Relaxed structures: amorphous Si60B22Al18 oxynitride with 41% N

A learned potential made each cell by melting and quenching, and DFT then relaxed it at 0 K.

A cell of the glass, with its volume free (Al7B9N24O34Si23), relaxed in r2SCAN+rVV10:
97
Lattice="10.5299 0 0 0 10.5299 0 0 0 10.5299" pbc="T T T"
O 2.479 0.385 0.193
O 5.45 10.508 0.264
N 7.871 1.706 0.363
Al 5.686 7.265 0.454
O 7.382 6.642 0.715
Al 2.871 6.175 0.839
O 4.653 5.8 0.862
N 2.973 8.048 0.9
N 10.061 3.359 0.979
Si 10.423 4.987 1.328
N 2.627 2.447 1.448
B 5.859 10.088 1.491
N 1.575 5.163 1.654
O 5.438 8.675 1.706
Si 2.21 0.752 1.786
O 6.019 3.094 1.951
Al 7.216 1.859 2.052
Al 5.331 4.609 2.133
N 0.54 0.803 2.249
Si 3.785 8.675 2.227
O 9.238 5.503 2.329
Si 7.843 6.328 2.32
O 6.499 0.254 2.391
Si 10.218 2.38 2.446
Si 2.15 3.755 2.473
N 3.364 10.32 2.704
O 6.508 5.678 2.918
O 8.278 7.755 2.877
O 8.724 2.126 2.991
N 3.676 4.361 3.185
O 3.911 7.463 3.301
O 0.945 8.917 3.346
O 9.013 9.896 3.44
N 0.84 3.209 3.461
Si 0.02 10.313 3.514
B 8.107 8.906 3.559
Al 3.569 6.012 4.261
Si 3.615 0.326 4.369
O 7.052 9.027 4.389
Si 4.142 3.338 4.598
N 3.115 1.939 4.691
Si 1.732 8.619 4.713
O 5.667 2.73 4.831
O 5.094 0.036 4.896
O 2.138 6.971 4.853
N 0.401 0.497 5.027
Al 1.235 2.19 5.011
O 2.899 9.613 5.155
Si 6.415 9.965 5.519
N 4.137 4.783 5.568
O 0.278 5.694 6.046
N 0.716 8.502 6.074
N 7.131 0.917 6.279
Si 6.335 2.434 6.281
Si 1.241 6.935 6.309
O 0.955 3.11 6.495
Si 0.291 10.132 6.518
Si 5.158 5.048 6.87
N 6.727 9.012 6.948
N 6.621 4.029 6.993
O 5.402 6.633 6.983
Si 0.248 4.423 7.073
O 9.297 9.931 7.076
O 9.21 4.149 7.271
O 2.481 6.665 7.346
O 4.908 2.208 7.35
Si 7.804 10.307 7.424
N 1.19 0.324 7.715
Si 6.463 7.534 7.848
Si 7.882 4.693 8.012
O 4.342 4.502 8.263
N 7.657 6.367 8.313
O 4.717 10.477 8.341
B 4.465 1.234 8.365
B 4.345 3.186 8.379
N 0.992 5.054 8.501
B 2.062 6.019 8.467
Si 0.439 1.411 8.621
O 10.376 7.289 8.727
N 7.384 0.035 9.021
N 9.395 1.678 9.103
N 3.95 2.199 9.295
B 0.49 6.144 9.413
N 5.841 8.138 9.369
Si 5.858 9.843 9.375
O 1.356 2.444 9.461
O 8.129 4.113 9.555
B 10.315 8.387 9.647
B 8.171 0.983 9.733
N 1.972 6.656 9.788
Al 8.546 6.898 9.85
O 9.084 8.571 10.14
O 0.947 8.882 10.181
Si 2.629 1.974 10.342
Si 8.934 2.883 10.313
B 2.011 8.054 10.388
O 10.05 5.899 10.497

A cell of the glass, with its volume free (Al7B9N24O36Si24), relaxed in r2SCAN+rVV10:
100
Lattice="10.9328 0 0 0 10.9328 0 0 0 10.9328" pbc="T T T"
N 9.948 8.038 0.178
Si 10.594 9.668 0.232
N 7.152 4.167 0.291
O 5.698 6.559 0.283
O 3.062 4.594 0.928
O 6.88 1.541 1.14
Si 3.363 3.026 1.12
N 9.947 3.058 1.097
Si 0.047 4.704 1.317
O 5.502 9.076 1.387
O 4.924 3.078 1.539
Al 8.477 4.3 1.51
N 9.613 5.652 1.554
Si 9.249 7.312 1.587
Si 6.017 7.518 1.551
O 7.614 7.427 1.728
N 10.805 10.067 1.854
Si 5.745 1.887 2.246
B 9.723 2.474 2.391
N 4.613 0.652 2.579
O 2.74 2.395 2.614
O 0.918 4.435 2.604
Si 5.297 9.982 2.736
O 5.263 7.001 2.915
B 3.265 1.054 2.974
B 10.264 9.362 2.993
N 9.757 8.033 3.06
Al 0.613 0.1 3.204
O 10.515 1.643 3.203
N 8.837 3.185 3.329
O 6.797 10.252 3.317
O 6.453 2.457 3.573
N 2.374 0.265 3.697
Al 1.85 3.612 3.781
N 4.345 9.104 3.827
B 4.491 7.653 3.859
B 7.468 3.234 3.987
O 10.409 10.094 4.169
O 8.369 6.213 4.41
O 1.831 8.79 4.535
B 7.433 9.963 4.495
Si 10.096 2.583 4.643
O 3.063 4.447 4.622
Si 9.046 7.693 4.591
Si 3.005 9.86 4.62
O 3.866 6.952 4.849
O 7.789 8.701 4.85
O 0.623 3.106 4.931
N 7.371 4.079 5.121
O 7.686 0.075 5.329
B 8.364 5.173 5.255
Si 3.008 5.766 5.52
O 1.408 6.253 5.731
Al 1.01 7.981 5.751
N 10.092 7.651 5.949
N 9.212 2.033 6.009
O 3.383 10.341 6.119
N 9.273 4.81 6.337
Si 8.75 0.424 6.497
Si 8.273 3.42 6.45
O 10.001 10.409 6.72
Al 10.817 5.779 6.913
O 3.553 5.567 7.027
O 5.304 0.857 7.178
Si 10.242 8.865 7.232
O 0.921 8.727 7.341
O 7.036 2.896 7.481
Si 4.052 10.686 7.557
N 1.109 4.578 7.924
N 7.92 0.364 8.027
Si 6.534 1.338 8.087
Si 2.765 4.722 8.199
N 3.817 3.37 8.344
Al 5.556 3.769 8.333
N 4.838 9.374 8.27
N 9.132 8.726 8.525
N 3.095 0.617 8.664
N 10.391 6.387 8.673
O 6.148 5.215 8.927
B 5.835 9.396 9.07
Si 8.391 10.094 9.223
Si 3.823 1.996 9.341
Si 0.145 4.974 9.263
N 5.786 2.085 9.504
O 9.859 3.895 9.5
Si 9.392 7.363 9.584
O 2.983 5.499 9.657
O 6.91 9.563 9.809
Al 1.706 0.651 9.931
O 0.235 1.633 9.903
O 8.031 6.577 10.037
O 8.385 1.998 10.104
Si 9.923 2.502 10.314
Si 6.752 5.641 10.346
O 1.02 10.05 10.38
O 9.313 10.53 10.473
Si 6.984 2.512 10.747
N 2.955 1.977 10.82
N 0.913 4.993 10.825
B 2.348 5.083 10.781

A cell of the glass, with its volume free (Al7B8N25O35Si25), relaxed in r2SCAN+rVV10:
100
Lattice="10.8102 0 0 0 10.8102 0 0 0 10.8102" pbc="T T T"
O 9.455 1.086 0.029
N 0.817 4.998 0.144
Al 4.809 6.666 0.062
O 4.336 8.501 0.226
O 3.89 0.973 0.318
O 6.688 1.119 0.259
Si 8.08 1.89 0.314
O 3.241 6.067 0.3
Si 3.125 2.301 0.922
O 1.499 2.163 1.209
N 7.612 4.974 1.393
N 5.8 6.98 1.6
Si 5.005 8.531 1.757
O 6.075 9.718 1.801
Al 0.425 5.318 1.924
O 8.234 2.193 1.96
N 10.069 3.93 2.157
O 8.274 7.79 2.214
N 3.948 2.76 2.297
Si 7.221 6.411 2.256
Si 0.541 2.823 2.382
Si 8.432 3.841 2.392
O 8.887 10.514 2.379
Al 7.557 9.436 2.613
N 10.769 6.846 2.716
O 1.551 4.051 2.988
N 3.91 8.385 3.045
Si 9.136 1.033 3.19
O 10.651 1.601 3.205
N 1.291 9.456 3.218
O 3.578 0.246 3.288
Si 4.299 1.66 3.518
O 3.963 5.502 3.531
Si 9.31 7.209 3.489
Al 3.289 3.924 3.571
O 5.911 1.42 3.728
Si 0.811 7.982 3.721
Si 2.849 9.663 3.678
N 8.083 6.058 3.813
N 7.592 3.714 3.886
Si 3.633 6.981 3.995
O 7.329 9.142 4.289
O 2.034 7.075 4.424
Si 6.975 2.283 4.643
B 8.099 4.848 4.622
N 8.3 1.17 4.658
N 10.081 8.084 4.752
N 3.768 2.634 4.868
Al 7.618 10.42 5.345
O 4.459 7.266 5.413
N 2.986 9.592 5.475
B 4.638 2.124 5.903
N 8.496 4.634 6.009
N 6.044 2.763 6.06
B 2.981 0.03 6.245
Si 3.609 8.27 6.349
Si 9.674 8.332 6.348
N 4.257 0.763 6.447
O 0.284 6.02 6.57
Al 6.773 4.308 6.679
O 8.799 9.677 6.674
N 6.529 10.568 6.806
B 5.141 10.535 6.921
O 1.868 0.295 7.033
Si 9.584 5.475 7.003
O 0.425 8.718 7.151
N 2.64 7.131 7.315
N 8.929 7.077 7.253
O 4.561 9.195 7.394
N 6.476 5.849 7.637
Si 0.986 7.149 7.562
O 4.175 5.267 7.807
B 2.907 5.806 7.898
Si 7.576 9.898 7.893
Si 1.313 10.024 8.098
B 5.193 6.109 8.161
Si 7.615 6.944 8.34
O 9.847 2.269 8.59
N 9.815 4.693 8.551
O 7.244 8.504 8.632
N 1.954 5.123 8.72
O 8.303 0.119 8.865
O 0.122 10.657 8.948
O 0.27 7.039 9.028
O 2.454 9.35 8.961
B 9.286 3.425 9.075
O 4.941 7.135 9.101
Si 9.704 0.798 9.27
Al 4.213 9.041 9.304
O 5.249 10.502 9.347
Si 0.351 5.425 9.391
O 5.348 2.476 9.5
O 7.806 6.215 9.823
N 8.21 3.36 10.101
B 4.782 3.57 10.085
Si 5.268 0.994 10.26
O 5.652 4.716 10.314
Si 2.442 4.895 10.4
N 3.414 3.507 10.524
Si 7.351 4.815 10.539

A cell of the glass, with its volume free (Al8B9N25O36Si24), relaxed in r2SCAN+rVV10:
102
Lattice="10.7067 0 0 0 10.7067 0 0 0 10.7067" pbc="T T T"
Si 8.559 2.028 0.129
Si 2.782 6.021 0.093
O 0.126 7.251 0.146
O 7.854 7.498 0.059
N 1.306 5.13 0.414
Si 1.176 8.475 0.359
O 1.665 1.844 0.497
O 9.669 3.244 0.516
N 3.195 10.248 0.519
O 9.479 0.802 0.551
O 4.152 5.258 0.589
Al 0.908 3.33 0.673
B 0.145 5.978 0.662
N 2.651 7.641 0.72
Si 7.976 5.978 0.843
Si 6.94 8.857 0.766
Si 9.559 9.928 0.878
O 5.422 8.485 1.197
O 7.359 2.008 1.278
Si 3.795 8.821 1.274
Al 1.73 0.413 1.45
N 9.604 5.635 1.416
N 0.504 9.696 1.358
Si 5.197 5.268 1.831
N 8.194 9.352 1.821
Si 9.658 4.017 2.03
N 6.751 5.978 1.979
O 5.558 3.713 2.268
Si 6.86 2.793 2.581
N 0.342 3.337 2.556
O 8.217 3.85 2.808
O 4.347 6.069 2.946
O 3.524 8.761 2.878
B 1.407 2.728 3.218
O 1.576 1.223 3.259
Al 8.758 9.013 3.622
Al 7.397 5.448 3.669
Si 3.981 7.441 3.722
O 2.433 3.409 3.773
O 6.618 2.093 4.014
O 9.285 10.667 4.022
N 7.91 7.105 4.219
O 5.305 7.966 4.443
N 10.091 8.015 4.414
O 2.82 6.924 4.668
Si 1.536 0.686 4.925
B 9.268 6.986 4.889
O 4.698 3.53 5.111
O 1.711 9.819 5.1
B 9.495 0.532 5.188
N 7.23 4.441 5.189
Si 6.698 7.81 5.172
O 7.319 9.369 5.206
Si 3.123 3.299 5.253
Si 6.235 3.058 5.371
N 0.019 1.162 5.597
Al 0.619 8.539 5.621
N 2.719 1.65 5.757
N 9.513 5.959 5.944
O 8.377 0.478 6.222
N 2.433 4.561 6.246
Si 2.604 6.316 6.161
B 7.425 10.169 6.312
Si 8.465 4.569 6.426
N 1.11 6.995 6.501
O 6.574 7.288 6.622
N 9.213 3.055 6.693
B 0.092 6.032 6.656
N 6.365 2.236 6.872
O 3.88 6.94 6.973
Si 10.532 2.108 7.059
N 10.225 9.088 7.12
B 1.39 4.159 7.188
Si 2.585 1.785 7.485
Al 8.092 1.844 7.519
O 0.36 4.981 7.536
O 6.725 9.996 7.476
B 9.421 8.175 7.614
N 1.236 2.799 7.682
O 3.817 2.7 7.899
N 7.658 4.877 7.89
Al 7.063 6.555 8.065
O 10.077 0.981 8.203
Si 5.337 2.328 8.231
O 2.472 0.454 8.409
Si 4.223 7.288 8.522
N 8.617 7.498 8.47
Al 10.52 10.05 8.672
N 4.242 9.066 8.828
Si 5.733 10.013 8.808
O 5.256 0.845 8.952
O 5.674 6.854 9.059
Si 7.279 3.928 9.199
O 3.048 6.388 9.234
N 8.002 2.359 9.308
O 5.697 3.525 9.268
O 1.407 9.263 9.512
Si 2.951 10.029 9.503
B 8.746 8.128 9.72
N 9.431 9.304 9.99
O 6.693 9.702 10.093
O 7.597 4.836 10.502

A cell of the glass, with its volume free (Al7B9N24O34Si23), relaxed in r2SCAN+rVV10:
97
Lattice="10.5198 0 0 0 10.5198 0 0 0 10.5198" pbc="T T T"
N 0.863 2.852 0.074
Si 7.925 2.106 0.212
N 4.392 4.068 0.246
O 5.313 8.375 0.232
N 1.686 5.405 0.3
Si 10.33 1.529 0.37
Si 3.432 5.582 0.511
N 7.971 7.798 0.495
N 2.552 9.05 0.474
O 6.586 1.304 0.69
Si 6.03 4.327 0.768
B 1.673 9.93 0.832
O 6.227 5.909 0.861
Si 0.813 4.161 1.076
Si 6.408 7.536 1.105
B 9.189 7.548 1.229
N 0.849 0.429 1.305
N 9.095 2.07 1.452
O 10.182 8.415 1.498
O 9.361 6.229 1.703
O 3.7 6.313 1.915
B 6.561 0.721 1.952
O 7.325 10.155 2.112
O 6.298 3.569 2.16
N 10.517 4.108 2.595
N 6.029 7.948 2.736
B 5.491 2.742 2.898
N 5.791 1.329 3.042
Si 9.444 2.633 3.008
Si 1.203 0.631 3.095
Si 9.762 5.613 3.12
Al 10.33 8.53 3.212
Al 4.375 7.268 3.276
Si 7.163 9.067 3.337
O 2.616 1.321 3.406
N 4.399 3.361 3.612
O 8.646 8.532 3.654
N 1.213 9.585 3.7
N 10.352 1.447 3.866
O 8.174 2.903 3.93
B 4.62 4.622 3.945
O 0.206 6.792 3.925
O 8.555 5.439 4.108
N 4.906 5.835 4.346
B 5.906 0.806 4.42
N 6.653 10.097 4.646
Al 3.598 2.07 4.664
N 3.288 7.899 4.697
Al 7.998 4.154 5.12
Si 2.135 9.117 5.057
B 10.016 1.159 5.249
N 5.267 1.55 5.519
Si 0.561 6.862 5.622
O 1.971 6.043 5.746
B 3.179 6.779 5.662
O 6.872 7.156 5.79
O 8.72 1.046 5.887
Si 5.683 6.035 5.88
O 0.941 8.386 5.948
O 2.555 2.434 5.982
O 6.537 4.641 5.99
Si 7.636 10.215 6.002
O 2.672 10.335 6.056
O 0.372 0.901 6.229
O 8.689 9.015 6.195
O 9.253 3.772 6.329
N 9.67 6.465 6.522
Si 8.239 7.515 6.621
Si 1.912 1.147 6.686
N 4.212 6.507 6.749
Si 5.909 1.592 7.082
N 6.932 0.28 7.428
Si 9.644 4.937 7.358
O 7.24 2.711 7.631
Al 8.464 1.325 7.836
O 7.696 7.683 8.113
O 1.734 1.465 8.264
Si 3.557 7.026 8.271
N 0.392 4.578 8.365
O 5.596 4.613 8.4
O 8.266 5.172 8.357
O 1.942 6.835 8.354
N 4.866 2.074 8.455
O 2.944 3.972 8.514
Si 7.101 4.065 8.593
O 3.871 8.608 8.567
Al 1.451 3.129 8.806
Si 4.383 3.731 9.066
B 4.635 1.058 9.283
Si 0.932 5.949 9.266
Al 8.481 7.07 9.46
N 9.102 1.442 9.566
O 10.163 6.841 9.581
O 3.979 6.368 9.705
O 4.401 0.134 10.074
Si 3.98 9.018 10.146
N 7.2 3.593 10.219

A cell of the glass, with its volume free (Al7B9N24O36Si24), relaxed in r2SCAN+rVV10:
100
Lattice="10.4016 0 0 0 10.4016 0 0 0 10.4016" pbc="T T T"
N 0.103 2.191 0.169
O 3.493 4.663 0.316
N 7.472 0.871 0.428
B 1.412 1.633 0.462
Si 7.55 9.587 0.452
O 4.478 0.972 0.722
N 8.99 8.793 0.808
Si 3.035 6.057 1.028
Si 6.235 5.829 1.163
N 3.334 8.977 1.228
O 1.559 0.586 1.34
Si 5.993 0.793 1.271
O 4.712 6.642 1.37
N 6.146 9.422 1.374
O 6.42 4.274 1.549
Si 4.815 8.479 1.807
Si 2.09 9.713 2.164
N 0.959 8.491 2.321
O 6.984 6.682 2.42
Si 9.644 8.674 2.417
N 6.103 1.9 2.518
N 2.217 6.206 2.532
B 0.922 7.068 2.545
Si 7.157 3.269 2.684
O 9.612 10.316 2.668
N 9.89 6.834 2.755
N 8.742 2.513 2.891
O 8.483 4.676 2.862
B 9.497 3.7 3.026
O 0.406 3.914 3.326
Si 8.393 6.305 3.328
O 4.827 8.408 3.376
B 5.307 2.327 3.599
Si 9.109 1.042 3.655
O 8.349 8.424 3.688
N 2.499 10.212 3.842
B 3.293 0.932 3.96
N 4.051 1.971 4.033
O 6.182 3.451 4.128
Si 3.056 6.283 4.08
Al 5.938 7.318 4.172
O 7.69 0.52 4.304
N 4.681 5.963 4.294
O 2.348 7.628 4.659
O 10.272 1.098 4.782
Si 0.817 4.304 4.868
N 7.486 6.062 4.862
Si 7.797 9.43 4.884
Al 5.886 4.886 5.146
O 2.158 5.257 5.136
Si 2.442 9.104 5.231
O 6.381 8.764 5.289
O 9.846 4.973 5.373
N 1.269 3.033 5.812
Si 8.688 5.831 6.144
O 3.703 9.329 6.143
O 8.797 9.61 6.142
Si 0.046 1.887 6.204
O 9.471 7.228 6.343
O 1.078 9.172 6.293
O 8.904 2.451 6.367
O 3.806 1.779 6.818
O 5.512 5.01 6.812
Si 9.926 8.661 6.808
Al 5.291 8.997 6.758
O 6.546 2.325 6.982
Al 2.461 5.437 7.048
Si 2.343 2.485 7.091
B 5.06 6.255 7.157
O 3.738 6.561 7.165
B 7.899 2.122 7.279
N 1.087 1.307 7.468
O 8.248 5.173 7.523
N 5.953 7.387 7.473
Si 5.226 1.563 7.637
O 5.638 0.009 7.669
O 1.116 6.22 7.781
N 2.707 3.889 7.992
Al 1.255 10.03 8.072
O 8.312 1.599 8.432
N 10.119 9.055 8.449
O 2.589 9.526 8.999
O 4.853 2.125 9.136
Si 6.166 7.512 9.105
Al 8.303 5.349 9.255
Si 0.851 6.148 9.368
O 7.463 8.645 9.371
N 9.626 6.582 9.648
Si 9.266 8.201 9.644
Si 2.495 3.816 9.664
O 4.769 8.134 9.71
Al 8.734 1.922 10.049
O 8.901 3.825 10.041
N 0.95 4.534 10.016
N 6.725 6.138 9.988
Si 3.158 8.431 9.993
B 3.972 1.735 10.133
N 2.593 2.193 10.195
B 10.324 3.569 10.226
N 2.235 6.963 10.175
